Relaxed crystal structures

Gd3AlO (Pm-3m), relaxed in r2SCAN+rVV10:
{"group": "Pm-3m", "cell": {"a": 4.762}, "sites": [["Gd", "3c", 0, 0.5, 0.5], ["Al", "1a", 0, 0, 0], ["O", "1b", 0.5, 0.5, 0.5]]}

Ce3TlO (Pm-3m), relaxed in r2SCAN+rVV10:
{"group": "Pm-3m", "cell": {"a": 4.939}, "sites": [["Ce", "3c", 0, 0.5, 0.5], ["Tl", "1a", 0, 0, 0], ["O", "1b", 0.5, 0.5, 0.5]]}

Ce3HgO (Pm-3m), relaxed in r2SCAN+rVV10:
{"group": "Pm-3m", "cell": {"a": 4.899}, "sites": [["Ce", "3c", 0, 0.5, 0.5], ["Hg", "1a", 0, 0, 0], ["O", "1b", 0.5, 0.5, 0.5]]}

Gd3TlO (Pm-3m), relaxed in r2SCAN+rVV10:
{"group": "Pm-3m", "cell": {"a": 4.81}, "sites": [["Gd", "3c", 0, 0.5, 0.5], ["Tl", "1a", 0, 0, 0], ["O", "1b", 0.5, 0.5, 0.5]]}

EuRh3B (Pm-3m), relaxed in r2SCAN+rVV10:
{"group": "Pm-3m", "cell": {"a": 4.201}, "sites": [["Eu", "1a", 0, 0, 0], ["Rh", "3c", 0, 0.5, 0.5], ["B", "1b", 0.5, 0.5, 0.5]]}

La3AuO (Pm-3m), relaxed in r2SCAN+rVV10:
{"group": "Pm-3m", "cell": {"a": 4.973}, "sites": [["La", "3c", 0, 0.5, 0.5], ["Au", "1a", 0, 0, 0], ["O", "1b", 0.5, 0.5, 0.5]]}

La3TlN (Pm-3m), relaxed in r2SCAN+rVV10:
{"group": "Pm-3m", "cell": {"a": 5.111}, "sites": [["La", "3c", 0, 0.5, 0.5], ["Tl", "1a", 0, 0, 0], ["N", "1b", 0.5, 0.5, 0.5]]}
